Relaxed structures: I41/amd HfSiO4(100) on P-6c2 BaTiSi3O9(0001)

2 cells of HfSiO4(100) on 2 of BaTiSi3O9(0001), with [010] along [11-20]; the film is strained by +1.1% and −3.7% in the plane and +1.3% along its normal. The learned potential PET-MAD placed the film on the substrate, for up to three pairs of terminations. DFT then relaxed up to 6 Å on each side of the interface, with the rest of the substrate held and the rest of the film rigid, and the same atoms of each slab alone.

The interface (8 Ba, 24 Hf, 168 O, 48 Si and 8 Ti atoms), relaxed in r2SCAN+rVV10:
256
Lattice="6.6303 0 0 0 11.4841 0 0 0 53.76" pbc="T T F"
O 3.287 9.592 7.27
O 6.511 2.586 7.367
O 5.566 5.208 7.553
Ba 0.018 0.508 8.533
Ti 6.35 3.944 8.473
Ba 3.499 5.801 8.559
Ti 3.304 9.646 8.913
O 0.952 5.213 9.525
O 4.8 3.751 9.624
O 1.562 9.628 9.62
O 4.174 11.181 9.586
O 4.162 8.155 9.665
O 0.729 2.524 9.827
Si 0.567 5.941 10.901
O 5.629 6.492 10.934
O 1.503 7.313 10.978
Si 1.152 8.904 11.02
Si 3.819 0.321 11.054
O 2.272 0.823 11.06
Si 1.607 2.352 11.128
Si 4.476 3.18 11.083
Si 4.982 7.986 11.062
O 6.168 9.096 11.133
O 4.835 1.585 11.2
O 2.867 3.378 11.269
O 5.099 3.976 12.321
O 0.883 5.139 12.268
O 1.754 9.635 12.313
O 4.175 10.841 12.283
O 4.054 8.08 12.362
O 0.744 2.346 12.483
Ba 0 0 13.461
Ti 0 3.828 13.461
Ba 3.315 5.742 13.461
Ti 3.315 9.57 13.461
O 5.883 2.409 14.565
O 1.603 3.89 14.565
O 5.775 5.185 14.565
O 2.568 8.151 14.565
O 4.918 9.633 14.565
O 2.46 10.927 14.565
Si 2.817 0.252 15.907
O 4.362 0.796 15.907
O 1.823 1.566 15.907
Si 5.003 2.313 15.907
Si 2.125 3.176 15.907
O 3.76 3.38 15.907
Si 6.132 5.994 15.907
O 1.047 6.538 15.907
O 5.138 7.308 15.907
Si 1.688 8.056 15.907
Si 5.44 8.918 15.907
O 0.445 9.122 15.907
O 5.883 2.409 17.249
O 1.603 3.89 17.249
O 5.775 5.185 17.249
O 2.568 8.151 17.249
O 4.918 9.633 17.249
O 2.46 10.927 17.249
Ba 0 0 18.353
Ti 0 3.828 18.353
Ba 3.315 5.742 18.353
Ti 3.315 9.57 18.353
O 0.747 2.409 19.457
O 5.028 3.89 19.457
O 0.855 5.185 19.457
O 4.062 8.151 19.457
O 1.713 9.633 19.457
O 4.171 10.927 19.457
Si 3.813 0.252 20.799
O 2.268 0.796 20.799
O 4.807 1.566 20.799
Si 1.627 2.313 20.799
Si 4.505 3.176 20.799
O 2.871 3.38 20.799
Si 0.498 5.994 20.799
O 5.583 6.538 20.799
O 1.492 7.308 20.799
Si 4.942 8.056 20.799
Si 1.19 8.918 20.799
O 6.186 9.122 20.799
O 0.891 5.179 22.114
O 4.072 8.121 22.143
O 4.181 10.917 22.132
O 0.752 2.474 22.151
O 5.007 3.859 22.165
O 1.735 9.573 22.159
Ti 6.607 3.926 23.214
Ba 3.299 5.798 23.227
Ba 0.022 0.016 23.325
Ti 3.417 9.54 23.263
O 5.736 5.38 24.128
O 4.94 9.727 24.343
O 2.463 10.783 24.3
O 1.448 4.249 24.484
O 6.063 2.655 24.6
O 2.704 8.091 24.56
O 1.925 1.675 24.714
Si 2.793 0.434 25.344
O 4.283 1.068 25.434
Si 2.103 3.131 25.38
O 3.674 3.595 25.405
O 5.212 7.552 25.37
Si 6.009 6.169 25.496
Si 4.891 2.549 25.649
O 0.561 9.177 25.649
Si 1.642 8.007 25.726
O 0.969 6.52 25.808
Si 5.538 9.167 25.799
O 5.35 10.632 26.612
O 5.502 5.284 26.735
O 2.207 0.06 26.775
O 1.737 2.812 26.967
O 5.316 2.763 27.266
O 2.197 7.987 27.37
O 5.314 8.569 27.523
Si 1.972 3.374 28.454
O 3.22 4.404 28.465
O 6.612 0.829 28.61
Si 5.357 1.824 28.606
Hf 5.336 4.785 28.612
Si 2.081 9.027 28.647
Hf 5.363 10.463 28.567
Hf 2.044 0.338 28.682
O 4.12 0.819 28.652
O 0.797 4.432 28.729
O 0.828 10.014 28.679
Hf 2.027 6.173 28.805
O 4.117 6.567 28.821
O 6.62 6.628 28.796
Si 5.348 7.601 28.776
O 3.293 10.042 28.795
O 2.059 2.269 29.613
O 5.353 2.929 29.779
O 2.052 7.993 29.878
O 5.363 8.666 29.959
O 2.052 0.091 30.798
O 5.369 5.136 30.772
O 2.091 5.794 30.783
O 5.402 10.904 30.767
Si 5.38 0.454 31.976
O 4.155 1.506 31.961
O 6.605 1.508 31.973
Hf 2.064 1.89 31.965
Hf 5.379 3.327 31.956
O 0.843 3.721 31.95
O 3.282 3.704 31.95
Si 2.07 4.753 32.008
Si 5.378 6.198 31.985
O 4.15 7.237 31.993
O 6.622 7.218 31.987
Hf 2.07 7.65 32.004
Hf 5.384 9.089 31.98
O 0.847 9.467 31.996
O 3.288 9.465 31.983
Si 2.069 10.508 31.998
O 2.092 0.059 33.22
O 5.356 5.17 33.221
O 2.092 5.801 33.22
O 5.356 10.912 33.221
O 2.044 2.298 34.073
O 5.401 2.93 34.073
O 2.044 8.04 34.073
O 5.401 8.672 34.073
Hf 2.062 0.459 35.307
O 4.141 0.868 35.31
O 6.598 0.859 35.305
Si 5.377 1.899 35.307
Si 2.07 3.329 35.307
O 0.849 4.371 35.305
O 3.306 4.359 35.309
Hf 5.385 4.768 35.307
Hf 2.062 6.201 35.307
O 4.141 6.61 35.31
O 6.598 6.601 35.305
Si 5.377 7.641 35.307
Si 2.07 9.072 35.307
O 0.849 10.113 35.305
O 3.306 10.101 35.309
Hf 5.385 10.51 35.307
O 2.04 2.299 36.541
O 5.407 2.93 36.541
O 2.04 8.041 36.541
O 5.407 8.672 36.541
O 2.086 0.059 37.394
O 5.359 5.169 37.394
O 2.086 5.801 37.394
O 5.359 10.911 37.394
Si 5.385 0.458 38.628
O 4.164 1.5 38.626
O 6.622 1.488 38.63
Hf 2.07 1.897 38.628
Hf 5.377 3.33 38.628
O 0.826 3.739 38.631
O 3.283 3.73 38.626
Si 2.062 4.77 38.628
Si 5.385 6.2 38.628
O 4.164 7.242 38.626
O 6.622 7.23 38.63
Hf 2.07 7.639 38.628
Hf 5.377 9.072 38.628
O 0.826 9.481 38.631
O 3.283 9.472 38.626
Si 2.062 10.512 38.628
O 2.092 0.059 39.862
O 5.356 5.17 39.862
O 2.092 5.801 39.862
O 5.356 10.912 39.862
O 2.044 2.298 40.715
O 5.401 2.93 40.715
O 2.044 8.04 40.715
O 5.401 8.672 40.715
O 4.149 0.874 41.946
O 6.611 0.865 41.948
Si 5.384 1.901 41.943
Si 2.062 3.327 41.944
O 0.835 4.364 41.948
O 3.297 4.355 41.944
O 4.149 6.616 41.946
O 6.611 6.607 41.948
Si 5.384 7.643 41.943
Si 2.062 9.069 41.944
O 0.835 10.106 41.948
O 3.297 10.097 41.944
Hf 2.066 0.442 41.957
Hf 5.38 4.785 41.957
Hf 2.066 6.184 41.957
Hf 5.38 10.528 41.957
O 2.064 2.279 43.171
O 5.379 2.95 43.17
O 2.064 8.021 43.171
O 5.379 8.692 43.17
O 2.066 0.009 44.038
O 5.38 5.219 44.039
O 2.066 5.751 44.038
O 5.38 10.961 44.039
Hf 2.066 1.856 45.209
Hf 5.381 3.368 45.209
Hf 2.066 7.598 45.209
Hf 5.381 9.11 45.209
Si 5.381 0.409 45.401
O 4.185 1.522 45.403
O 6.578 1.521 45.4
O 0.869 3.706 45.399
O 3.262 3.706 45.4
Si 2.066 4.817 45.4
Si 5.381 6.151 45.401
O 4.185 7.264 45.403
O 6.578 7.263 45.4
O 0.869 9.448 45.399
O 3.262 9.448 45.4
Si 2.066 10.559 45.4
O 2.065 0.253 46.48
O 5.382 4.973 46.481
O 2.065 5.995 46.48
O 5.382 10.715 46.481

The strained slab of I41/amd HfSiO4(100) alone (24 Hf, 96 O and 24 Si atoms), relaxed in r2SCAN+rVV10:
144
Lattice="6.6303 0 0 0 11.4841 0 0 0 33.6" pbc="T T F"
O 2.074 2.077 7.295
O 5.386 3.111 7.296
O 2.074 7.819 7.295
O 5.386 8.854 7.296
O 4.194 0.814 8.376
O 6.582 0.813 8.372
Si 5.388 1.927 8.37
Si 2.072 3.261 8.37
O 0.879 4.376 8.371
O 3.267 4.375 8.375
O 4.194 6.556 8.376
O 6.582 6.555 8.371
Si 5.388 7.67 8.37
Si 2.072 9.003 8.37
O 0.879 10.118 8.37
O 3.267 10.117 8.376
Hf 2.072 0.472 8.558
Hf 5.388 4.716 8.558
Hf 2.072 6.214 8.558
Hf 5.388 10.458 8.558
O 2.069 2.33 9.731
O 5.391 2.858 9.731
O 2.068 8.072 9.731
O 5.392 8.601 9.731
O 2.072 0.062 10.599
O 5.388 5.127 10.599
O 2.072 5.804 10.599
O 5.388 10.869 10.599
Si 5.384 0.437 11.825
O 4.157 1.474 11.815
O 6.62 1.464 11.823
Hf 2.072 1.895 11.812
Hf 5.388 3.294 11.812
O 0.84 3.724 11.823
O 3.303 3.715 11.815
Si 2.076 4.752 11.824
Si 5.384 6.179 11.825
O 4.157 7.216 11.815
O 6.62 7.207 11.824
Hf 2.072 7.637 11.812
Hf 5.388 9.036 11.812
O 0.84 9.467 11.824
O 3.303 9.457 11.815
Si 2.076 10.494 11.825
O 2.098 0.039 13.053
O 5.362 5.15 13.053
O 2.098 5.781 13.053
O 5.362 10.893 13.053
O 2.05 2.278 13.906
O 5.408 2.91 13.906
O 2.05 8.02 13.906
O 5.408 8.652 13.906
Hf 2.068 0.439 15.14
O 4.147 0.848 15.143
O 6.605 0.839 15.138
Si 5.384 1.879 15.14
Si 2.076 3.31 15.14
O 3.313 4.339 15.142
O 0.856 4.351 15.138
Hf 5.392 4.748 15.14
Hf 2.068 6.181 15.14
O 4.147 6.59 15.143
O 6.605 6.582 15.138
Si 5.384 7.622 15.14
Si 2.076 9.052 15.14
O 0.856 10.093 15.138
O 3.313 10.081 15.142
Hf 5.392 10.49 15.14
O 2.047 2.279 16.374
O 5.413 2.91 16.374
O 2.047 8.021 16.374
O 5.413 8.652 16.374
O 2.092 0.039 17.227
O 5.365 5.149 17.227
O 2.092 5.781 17.227
O 5.365 10.891 17.227
Si 5.391 0.439 18.461
O 4.171 1.48 18.459
O 6.628 1.468 18.463
Hf 2.077 1.877 18.461
Hf 5.384 3.31 18.461
O 0.832 3.719 18.464
O 3.29 3.71 18.458
Si 2.069 4.75 18.461
Si 5.391 6.181 18.461
O 4.171 7.222 18.459
O 6.628 7.21 18.463
Hf 2.077 7.619 18.461
Hf 5.384 9.053 18.461
O 0.832 9.461 18.464
O 3.29 9.453 18.458
Si 2.069 10.492 18.461
O 2.098 0.039 19.695
O 5.362 5.15 19.695
O 2.098 5.781 19.695
O 5.362 10.893 19.695
O 2.05 2.278 20.548
O 5.408 2.91 20.548
O 2.05 8.02 20.548
O 5.408 8.652 20.548
Hf 2.073 0.422 21.79
O 6.617 0.845 21.781
O 4.155 0.854 21.779
Si 5.391 1.881 21.776
Si 2.069 3.307 21.776
O 0.842 4.344 21.781
O 3.304 4.335 21.776
Hf 5.386 4.766 21.79
Hf 2.073 6.164 21.79
O 4.155 6.596 21.779
O 6.617 6.587 21.781
Si 5.391 7.623 21.776
Si 2.069 9.049 21.776
O 0.842 10.086 21.781
O 3.304 10.077 21.776
Hf 5.386 10.508 21.79
O 2.071 2.259 23.004
O 5.386 2.93 23.003
O 2.071 8.001 23.004
O 5.386 8.672 23.003
O 5.386 5.199 23.872
O 2.072 5.731 23.871
O 5.386 10.941 23.872
O 2.072 11.473 23.871
Hf 2.073 1.837 25.042
Hf 5.388 3.348 25.042
Hf 2.073 7.579 25.042
Hf 5.388 9.091 25.042
Si 5.387 0.389 25.234
O 4.192 1.502 25.236
O 6.584 1.501 25.233
O 0.876 3.686 25.232
O 3.269 3.686 25.233
Si 2.073 4.798 25.233
Si 5.387 6.131 25.234
O 4.192 7.244 25.236
O 6.584 7.243 25.233
O 0.876 9.428 25.232
O 3.269 9.428 25.233
Si 2.073 10.54 25.233
O 2.071 0.233 26.313
O 5.389 4.953 26.314
O 2.071 5.975 26.313
O 5.389 10.695 26.314

The interface (8 Ba, 24 Hf, 168 O, 48 Si and 8 Ti atoms), relaxed in r2SCAN+rVV10:
256
Lattice="6.6303 0 0 0 11.4841 0 0 0 53.76" pbc="T T F"
O 3.554 8.343 7.316
O 0.814 4.383 7.384
O 2.045 10.373 7.351
O 0.05 8.93 7.571
O 4.035 0.844 7.737
O 5.469 6.7 7.722
O 1.56 1.617 7.807
Si 1.844 8.667 7.847
O 3.432 3.437 7.854
Si 5.13 8.36 7.906
O 1.502 6.851 7.972
Si 2.491 0.216 8.116
Si 1.742 3.242 8.128
Si 0.216 5.853 8.1
Si 4.442 2.274 8.306
O 5.651 2.464 9.247
O 4.833 9.119 9.379
O 6.265 5.265 9.509
O 2.113 8.742 9.468
O 1.713 3.599 9.682
O 2.567 11.393 9.688
Ba 3.454 5.965 10.117
Ba 0.005 11.218 10.503
Ti 3.322 9.61 10.569
Ti 0.069 3.872 10.719
O 0.674 2.356 11.722
O 5.024 3.901 11.655
O 4.02 8.14 11.69
O 4.236 10.914 11.696
O 0.936 5.13 11.751
O 1.758 9.71 11.768
Si 3.813 0.252 13.028
O 2.268 0.796 13.028
O 4.807 1.566 13.028
Si 1.627 2.313 13.028
Si 4.505 3.176 13.028
O 2.871 3.38 13.028
Si 0.498 5.994 13.028
O 5.583 6.538 13.028
O 1.492 7.308 13.028
Si 4.942 8.056 13.028
Si 1.19 8.918 13.028
O 6.186 9.122 13.028
O 0.747 2.409 14.37
O 5.028 3.89 14.37
O 0.855 5.185 14.37
O 4.062 8.151 14.37
O 1.713 9.633 14.37
O 4.171 10.927 14.37
Ba 0 0 15.474
Ti 0 3.828 15.474
Ba 3.315 5.742 15.474
Ti 3.315 9.57 15.474
O 5.883 2.409 16.578
O 1.603 3.89 16.578
O 5.775 5.185 16.578
O 2.568 8.151 16.578
O 4.918 9.633 16.578
O 2.46 10.927 16.578
Si 2.817 0.252 17.92
O 4.362 0.796 17.92
O 1.823 1.566 17.92
Si 5.003 2.313 17.92
Si 2.125 3.176 17.92
O 3.76 3.38 17.92
Si 6.132 5.994 17.92
O 1.047 6.538 17.92
O 5.138 7.308 17.92
Si 1.688 8.056 17.92
Si 5.44 8.918 17.92
O 0.445 9.122 17.92
O 5.883 2.409 19.262
O 1.603 3.89 19.262
O 5.775 5.185 19.262
O 2.568 8.151 19.262
O 4.918 9.633 19.262
O 2.46 10.927 19.262
Ba 0 0 20.366
Ti 0 3.828 20.366
Ba 3.315 5.742 20.366
Ti 3.315 9.57 20.366
O 0.752 2.338 21.308
O 4.119 8.108 21.44
O 0.856 5.236 21.479
O 5.143 3.952 21.553
O 1.804 9.641 21.593
O 4.191 10.788 21.556
O 2.886 3.337 22.464
O 4.814 1.481 22.582
O 2.242 0.782 22.739
Si 1.625 2.33 22.653
Si 4.479 3.082 22.72
Si 3.777 0.224 22.806
Si 4.995 8.12 22.782
O 6.241 9.183 22.801
Si 0.523 5.996 22.864
O 5.617 6.603 22.916
O 1.527 7.325 22.91
Si 1.227 8.927 22.907
O 0.753 2.535 23.944
O 4.123 8.401 24.117
O 4.766 3.514 24.221
O 0.893 5.151 24.163
O 1.662 9.598 24.349
O 4.077 11.102 24.278
Ba 6.573 0.392 24.933
Ba 3.318 5.89 25.122
Ti 6.356 3.932 25.218
Ti 3.279 9.598 25.306
O 5.51 5.2 25.917
O 0.075 2.615 26.517
O 3.242 8.339 26.54
O 3.491 10.779 27.069
O 0.219 0.044 27.34
O 3.338 4.975 27.521
O 0.501 5.944 27.561
Si 3.497 0.377 28.303
O 2.303 1.484 28.318
O 4.696 1.487 28.33
Hf 0.177 1.908 28.441
O 5.617 9.365 28.407
O 1.403 9.378 28.49
Si 0.189 10.463 28.533
O 5.584 3.764 28.643
Si 0.23 4.774 28.637
O 4.76 7.125 28.562
Hf 3.517 8.976 28.562
Hf 3.507 3.291 28.736
Si 3.512 6.099 28.671
O 1.409 3.667 28.754
O 2.347 7.205 28.845
Hf 0.233 7.546 28.752
O 3.515 10.884 29.612
O 0.159 11.444 29.809
O 3.568 5.112 29.941
O 0.148 5.739 29.946
O 0.161 2.219 30.689
O 3.512 2.857 30.72
O 0.169 8.001 30.74
O 3.566 8.675 30.707
Hf 0.19 0.416 31.895
O 2.284 0.794 31.905
O 4.727 0.799 31.926
Si 0.192 3.264 31.918
O 1.424 4.308 31.939
O 2.283 6.567 31.926
Si 3.513 7.605 31.928
O 1.433 10.062 31.916
Hf 3.515 10.47 31.907
Si 3.502 1.835 31.956
O 5.589 4.3 31.975
Hf 3.511 4.726 31.972
Hf 0.191 6.141 31.971
O 4.741 6.567 31.965
Si 0.198 9.039 31.965
O 5.596 10.066 31.956
O 0.222 2.248 33.173
O 3.486 2.878 33.174
O 0.222 7.99 33.173
O 3.486 8.62 33.174
O 0.174 0.008 34.026
O 3.531 5.118 34.027
O 0.174 5.75 34.026
O 3.531 10.86 34.027
Si 3.507 0.407 35.26
O 2.271 1.438 35.263
O 4.728 1.447 35.258
Hf 0.192 1.847 35.261
Hf 3.515 3.281 35.261
O 1.436 3.689 35.262
O 5.609 3.677 35.259
Si 0.2 4.719 35.26
Si 3.507 6.149 35.26
O 2.271 7.181 35.263
O 4.728 7.189 35.258
Hf 0.192 7.589 35.261
Hf 3.515 9.023 35.261
O 1.436 9.431 35.262
O 5.609 9.419 35.259
Si 0.2 10.461 35.26
O 0.17 0.007 36.494
O 3.537 5.119 36.494
O 0.17 5.749 36.494
O 3.537 10.861 36.494
O 0.216 2.247 37.347
O 3.489 2.879 37.347
O 0.216 7.989 37.347
O 3.489 8.621 37.347
Hf 0.2 0.41 38.581
O 2.294 0.806 38.58
O 4.752 0.818 38.583
Si 3.515 1.848 38.581
Si 0.192 3.278 38.581
O 1.413 4.318 38.579
O 5.586 4.309 38.584
Hf 3.507 4.718 38.581
Hf 0.2 6.152 38.581
O 2.294 6.548 38.58
O 4.752 6.56 38.583
Si 3.515 7.59 38.581
Si 0.192 9.02 38.581
O 1.413 10.06 38.579
O 5.586 10.052 38.584
Hf 3.507 10.46 38.581
O 0.222 2.248 39.815
O 3.486 2.878 39.815
O 0.222 7.99 39.815
O 3.486 8.62 39.815
O 0.174 0.008 40.668
O 3.531 5.118 40.668
O 0.174 5.75 40.668
O 3.531 10.86 40.668
Si 3.514 0.405 41.896
O 2.279 1.433 41.899
O 4.741 1.441 41.901
Hf 0.196 1.864 41.91
Hf 3.51 3.263 41.911
O 1.427 3.694 41.897
O 5.596 3.685 41.901
Si 0.192 4.721 41.897
Si 3.514 6.147 41.896
O 2.279 7.175 41.899
O 4.741 7.183 41.901
Hf 0.196 7.606 41.91
Hf 3.51 9.005 41.911
O 1.427 9.436 41.897
O 5.596 9.427 41.901
Si 0.192 10.463 41.897
O 0.194 0.028 43.124
O 3.509 5.099 43.123
O 0.194 5.769 43.124
O 3.509 10.841 43.123
O 0.196 2.297 43.991
O 3.51 2.83 43.992
O 0.196 8.039 43.991
O 3.51 8.572 43.992
Hf 0.196 0.45 45.163
Hf 3.511 4.68 45.163
Hf 0.196 6.192 45.163
Hf 3.511 10.422 45.163
O 2.315 0.784 45.356
O 4.708 0.785 45.354
Si 3.511 1.897 45.354
Si 0.196 3.231 45.353
O 1.392 4.343 45.353
O 5.63 4.343 45.352
O 2.315 6.526 45.356
O 4.708 6.527 45.354
Si 3.511 7.639 45.354
Si 0.196 8.973 45.353
O 1.392 10.085 45.353
O 5.63 10.085 45.352
O 0.195 2.053 46.434
O 3.512 3.076 46.434
O 0.195 7.795 46.434
O 3.512 8.818 46.434
